Relaxed crystal structures

BaCo(PO4)F (P212121), relaxed in r2SCAN+U:
{"group": "P2_12_12_1", "cell": {"a": 4.823, "b": 9.058, "c": 9.692}, "sites": [["Ba", "4a", 0.0166, 0.2395, 0.3101], ["Co", "4a", 0.0232, 0.4497, 0.9129], ["P", "4a", 0.0361, 0.0768, 0.9049], ["O", "4a", 0.0448, 0.7368, 0.6288], ["O", "4a", 0.0498, 0.5362, 0.4456], ["O", "4a", 0.0991, 0.4743, 0.7016], ["O", "4a", 0.1448, 0.9413, 0.3947], ["F", "4a", 0.0192, 0.1716, 0.5754]]}
